Relaxed point defects in SnTiO3 (R-3)

Each is one defect in a periodic cell, named by the atoms that it adds and removes. Nearby atoms may have rearranged, and its site needn't be the most stable one. Unless it was free, the lattice is the bulk crystal's, which may come from another functional.

Al in place of one Ti atom (AlO36Sn12Ti11, charge +1), loosely relaxed in r2SCAN+rVV10:
60
Lattice="5.0615 -8.7669 0 -2.5308 -7.3057 6.8471 -7.5923 -1.4611 -6.8471" pbc="T T T"
O -5.937 -4.312 -5.852
O -3.44 -8.708 -5.804
Sn -2.534 -10.287 -4.673
Sn -5.281 -5.903 -4.636
Sn 0.026 -8.88 -2.275
Sn -5.058 -8.51 -2.283
Sn -2.619 -4.435 -2.204
Sn -2.526 -13.041 -2.083
O -3.439 -9.766 -1.375
O 0.904 -7.283 -1.182
O 0.751 -4.433 -1.154
O -6.574 -11.597 -1.062
O 0.882 -10.347 -1.077
O -2.165 -8.933 -1.131
O 3.286 -8.794 -1.107
O -6.813 -8.722 -1.068
O -9.201 -7.237 -1.082
O -1.694 -6.018 -1.105
O -1.633 -2.876 -1.124
O -4.348 -13.114 -0.956
O -4.197 -7.103 -1.029
O -6.708 -5.909 -0.998
O -4.367 -4.337 -0.995
O -1.685 -11.59 -0.848
Ti -0.024 -5.91 -0.183
Ti -5.048 -14.726 -0.077
Ti 2.566 -10.275 -0.07
Ti -7.552 -10.219 -0.122
Ti 2.516 -7.353 -0.002
Ti -5.114 -5.763 0.039
Ti 0.026 -2.973 -0.036
Ti -0.038 -11.63 0.107
Ti -7.567 -7.309 0.115
Ti -2.641 -7.276 0.154
Ti -5.173 -11.873 0.287
Al -2.501 -10.273 0.258
O -0.903 -7.333 0.914
O -5.917 -10.283 1.027
O -8.311 -8.813 1.047
O 1.824 -8.801 1.03
O 1.57 -6.01 1.008
O -0.706 -4.443 0.99
O -0.868 -1.608 1.009
O -3.457 -14.727 1.109
O 1.654 -11.564 1.093
O -3.484 -11.544 1.112
O -0.91 -10.246 1.145
O -3.299 -8.81 1.12
O -5.971 -7.188 1.145
O -5.882 -13.24 1.211
O -0.722 -13.127 1.19
O -3.43 -5.928 1.159
Sn -5.068 -8.782 2.248
Sn 0.043 -8.714 2.207
Sn -2.454 -4.311 2.214
Sn -2.572 -13.138 2.253
Sn 0.079 -11.688 4.61
Sn -2.512 -7.34 4.595
O -1.578 -8.908 5.696
O 0.911 -13.255 5.766
